Relaxed structures: Cmcm AgCuS(010) on Pm-3m RbGeI3(110)

3 cells of AgCuS(010) on 2 of RbGeI3(110), with [001] along [1-10]; the film is strained by +1.6% and −1.3% in the plane and +0.5% along its normal. The learned potential PET-MAD placed the film on the substrate, for up to three pairs of terminations. DFT then relaxed up to 6 Å on each side of the interface, with the rest of the substrate held and the rest of the film rigid, and the same atoms of each slab alone.

The interface (42 Ag, 42 Cu, 12 Ge, 36 I, 12 Rb and 42 S atoms), relaxed in r2SCAN+rVV10:
186
Lattice="0 8.2391 0 -11.6519 0 0 0 0 61.44" pbc="T T F"
I -8.716 2.89 6.807
I -2.89 2.89 6.807
Ge -8.691 0.575 8.219
Ge -2.865 0.575 8.219
I -5.855 0.082 8.26
I -0.029 0.082 8.26
Rb -11.645 4.063 8.893
Rb -5.819 4.063 8.893
I -8.743 5.958 10.369
I -2.917 5.958 10.369
I -8.732 1.713 10.749
I -2.906 1.713 10.749
Rb -5.826 0 12.596
Rb 0 0 12.596
Ge -8.739 4.12 12.596
I -5.826 4.12 12.596
Ge -2.913 4.12 12.596
I 0 4.12 12.596
I -8.739 2.06 14.655
I -2.913 2.06 14.655
I -8.739 6.179 14.655
I -2.913 6.179 14.655
Ge -8.739 0 16.715
I -5.826 0 16.715
Ge -2.913 0 16.715
I 0 0 16.715
Rb -5.826 4.12 16.715
Rb 0 4.12 16.715
I -8.739 2.06 18.775
I -2.913 2.06 18.775
I -8.739 6.179 18.775
I -2.913 6.179 18.775
Rb -5.826 0 20.835
Rb 0 0 20.835
Ge -8.739 4.12 20.835
I -5.826 4.12 20.835
Ge -2.913 4.12 20.835
I 0 4.12 20.835
I -8.739 2.06 22.895
I -2.913 2.06 22.895
I -8.739 6.179 22.895
I -2.913 6.179 22.895
Ge -8.739 0 24.954
I -5.826 0 24.954
Ge -2.913 0 24.954
I 0 0 24.954
Rb -5.826 4.12 24.954
Rb 0 4.12 24.954
I -3.021 2.079 27.011
I -8.571 1.954 27.118
I -8.22 5.999 27.093
I -3.398 6.106 27.205
I -11.635 4.345 28.491
Rb -0.025 0.65 28.644
Rb -5.713 0.699 29.134
Ge -9.04 4.475 29.254
Ge -3.169 4.665 29.656
I -5.687 5.575 30.537
I -9.406 6.82 30.724
I -1.942 6.795 30.865
S -7.556 2.082 31.632
S -3.679 2.222 31.621
S -11.438 2.085 31.671
Cu -1.746 2.121 32.744
Cu -9.487 2.067 32.76
Cu -5.619 2.163 32.758
Ag -3.804 0.147 33.021
Ag -11.426 4.127 33.002
Ag -7.638 4.091 33.044
Ag -7.43 0.092 33.07
Cu -5.623 6.108 33.102
Ag -11.45 0.129 33.188
Ag -3.623 4.118 33.187
Cu -9.481 6.256 33.286
Cu -1.755 6.255 33.494
S -11.408 6.175 34.341
S -7.516 6.201 34.292
S -3.774 6.285 34.336
S -5.62 2.11 35.048
S -1.746 2.086 35.037
S -9.504 2.086 35.051
Cu -11.454 2.095 36.154
Cu -7.563 2.089 36.16
Cu -3.679 2.087 36.162
Ag -9.502 0.033 36.384
Ag -1.718 0.024 36.359
Ag -5.649 0.052 36.396
Ag -9.476 4.13 36.41
Ag -5.618 4.139 36.414
Ag -1.783 4.148 36.372
Cu -11.45 6.171 36.6
Cu -7.566 6.207 36.559
Cu -3.689 6.237 36.594
S -9.51 6.213 37.701
S -5.627 6.213 37.701
S -1.743 6.213 37.701
S -11.452 2.093 38.422
S -7.568 2.093 38.422
S -3.684 2.093 38.422
Cu -9.51 2.093 39.531
Cu -5.626 2.093 39.531
Cu -1.742 2.093 39.531
Ag -11.452 0.033 39.749
Ag -7.568 0.033 39.749
Ag -3.684 0.033 39.749
Ag -11.452 4.153 39.749
Ag -7.568 4.153 39.749
Ag -3.684 4.153 39.749
Cu -9.51 6.213 39.968
Cu -5.626 6.213 39.968
Cu -1.742 6.213 39.968
S -11.452 6.213 41.077
S -7.569 6.213 41.077
S -3.685 6.213 41.077
S -9.51 2.093 41.797
S -5.626 2.093 41.797
S -1.742 2.093 41.797
Cu -11.452 2.093 42.906
Cu -7.568 2.093 42.906
Cu -3.684 2.093 42.906
Ag -9.51 0.033 43.124
Ag -5.626 0.033 43.124
Ag -1.742 0.033 43.124
Ag -9.51 4.153 43.124
Ag -5.626 4.153 43.124
Ag -1.742 4.153 43.124
Cu -11.452 6.213 43.343
Cu -7.568 6.213 43.343
Cu -3.684 6.213 43.343
S -9.51 6.213 44.452
S -5.627 6.213 44.452
S -1.743 6.213 44.452
S -11.452 2.093 45.172
S -7.568 2.093 45.172
S -3.684 2.093 45.172
Cu -9.51 2.093 46.281
Cu -5.626 2.093 46.281
Cu -1.742 2.093 46.281
Ag -11.452 0.033 46.5
Ag -7.568 0.033 46.5
Ag -3.684 0.033 46.5
Ag -11.452 4.153 46.499
Ag -7.568 4.153 46.499
Ag -3.684 4.153 46.499
Cu -9.51 6.213 46.718
Cu -5.626 6.213 46.718
Cu -1.742 6.213 46.718
S -11.452 6.213 47.827
S -7.569 6.213 47.827
S -3.685 6.213 47.827
S -9.51 2.093 48.548
S -5.626 2.093 48.548
S -1.742 2.093 48.548
Cu -11.453 2.089 49.676
Cu -7.569 2.089 49.676
Cu -3.685 2.089 49.676
Ag -9.511 0.001 49.814
Ag -5.627 0.001 49.814
Ag -1.743 0.001 49.814
Ag -9.502 4.178 49.826
Ag -5.618 4.178 49.826
Ag -1.734 4.178 49.826
Cu -11.443 6.206 50.088
Cu -7.559 6.206 50.088
Cu -3.675 6.206 50.088
S -9.502 6.213 51.193
S -5.618 6.213 51.193
S -1.734 6.213 51.193
S -11.446 2.094 51.981
S -7.562 2.094 51.981
S -3.678 2.094 51.981
Cu -9.503 2.077 52.777
Cu -5.619 2.077 52.777
Cu -1.735 2.077 52.777
Ag -11.438 4.211 53.228
Ag -7.554 4.211 53.228
Ag -3.67 4.211 53.228
Ag -11.443 8.206 53.225
Ag -7.559 8.206 53.225
Ag -3.675 8.206 53.225
Cu -9.496 6.207 53.519
Cu -5.612 6.207 53.519
Cu -1.728 6.207 53.519
S -11.438 6.211 54.611
S -7.554 6.211 54.611
S -3.67 6.211 54.611

The strained slab of Cmcm AgCuS(010) alone (42 Ag, 42 Cu and 42 S atoms), relaxed in r2SCAN+rVV10:
126
Lattice="0 8.2391 0 -11.6519 0 0 0 0 36" pbc="T T F"
S -11.434 1.675 6.534
S -7.556 2.002 6.595
S -3.663 1.998 6.582
Cu -9.499 1.843 7.601
Cu -1.718 1.83 7.593
Cu -5.606 2.226 7.596
Ag -11.443 3.766 7.771
Ag -3.394 4.046 7.875
Ag -7.789 4.05 7.899
Ag -7.308 0.034 8.015
Ag -3.915 0.035 8.005
Ag -11.436 8.005 7.973
S -11.395 5.833 8.978
S -7.193 6.112 9.114
S -3.946 6.109 9.098
Cu -9.304 6.042 9.313
Cu -1.833 6.045 9.347
Cu -5.564 4.477 9.456
S -9.513 2.041 9.93
S -1.735 2.04 9.93
S -5.627 2.251 9.967
Cu -11.45 2.049 11.034
Cu -7.578 2.06 11.016
Cu -3.675 2.064 11.012
Ag -5.596 8.207 11.058
Ag -9.572 8.204 11.181
Ag -1.696 8.211 11.194
Cu -11.465 6.076 11.3
Ag -9.507 4.061 11.362
Ag -1.743 4.051 11.374
Cu -3.674 6.128 11.369
Cu -7.59 6.151 11.372
Ag -5.619 3.834 12.075
S -9.512 6.21 12.587
S -5.628 6.21 12.587
S -1.744 6.21 12.587
S -11.454 2.09 13.308
S -7.57 2.09 13.308
S -3.686 2.09 13.308
Cu -9.512 2.09 14.417
Cu -5.628 2.09 14.417
Cu -1.744 2.09 14.417
Ag -11.454 0.03 14.635
Ag -7.57 0.03 14.635
Ag -3.686 0.03 14.635
Ag -11.454 4.15 14.635
Ag -7.57 4.15 14.635
Ag -3.686 4.15 14.635
Cu -9.512 6.21 14.854
Cu -5.628 6.21 14.854
Cu -1.744 6.21 14.854
S -11.454 6.21 15.963
S -7.57 6.21 15.963
S -3.686 6.21 15.963
S -9.512 2.09 16.683
S -5.628 2.09 16.683
S -1.744 2.09 16.683
Cu -11.454 2.09 17.792
Cu -7.57 2.09 17.792
Cu -3.686 2.09 17.792
Ag -9.512 0.03 18.011
Ag -5.628 0.03 18.011
Ag -1.744 0.03 18.011
Ag -9.511 4.15 18.01
Ag -5.628 4.15 18.01
Ag -1.744 4.15 18.01
Cu -11.454 6.21 18.229
Cu -7.57 6.21 18.229
Cu -3.686 6.21 18.229
S -9.512 6.21 19.338
S -5.628 6.21 19.338
S -1.744 6.21 19.338
S -11.454 2.09 20.059
S -7.57 2.09 20.059
S -3.686 2.09 20.059
Cu -9.512 2.09 21.167
Cu -5.628 2.09 21.167
Cu -1.744 2.09 21.167
Ag -11.454 0.03 21.386
Ag -7.57 0.03 21.386
Ag -3.686 0.03 21.386
Ag -11.454 4.15 21.385
Ag -7.57 4.15 21.385
Ag -3.686 4.15 21.385
Cu -9.512 6.21 21.604
Cu -5.628 6.21 21.604
Cu -1.744 6.21 21.604
S -11.454 6.21 22.713
S -7.57 6.21 22.713
S -3.686 6.21 22.713
S -9.512 2.09 23.434
S -5.628 2.09 23.434
S -1.744 2.09 23.434
Cu -11.454 2.086 24.562
Cu -7.571 2.086 24.562
Cu -3.687 2.086 24.562
Ag -9.503 4.175 24.713
Ag -5.619 4.175 24.713
Ag -1.735 4.175 24.713
Ag -9.513 8.238 24.7
Ag -5.629 8.238 24.7
Ag -1.745 8.238 24.7
Cu -11.445 6.203 24.974
Cu -7.561 6.203 24.974
Cu -3.677 6.203 24.974
S -9.503 6.21 26.079
S -5.619 6.21 26.079
S -1.735 6.21 26.079
S -11.448 2.091 26.867
S -7.564 2.091 26.867
S -3.68 2.091 26.867
Cu -9.504 2.074 27.663
Cu -5.62 2.074 27.663
Cu -1.736 2.074 27.663
Ag -11.439 4.208 28.115
Ag -7.555 4.208 28.115
Ag -3.671 4.208 28.115
Ag -11.445 8.203 28.111
Ag -7.561 8.203 28.111
Ag -3.677 8.203 28.111
Cu -9.498 6.204 28.405
Cu -5.614 6.204 28.405
Cu -1.73 6.204 28.405
S -11.44 6.208 29.497
S -7.556 6.208 29.497
S -3.672 6.208 29.497
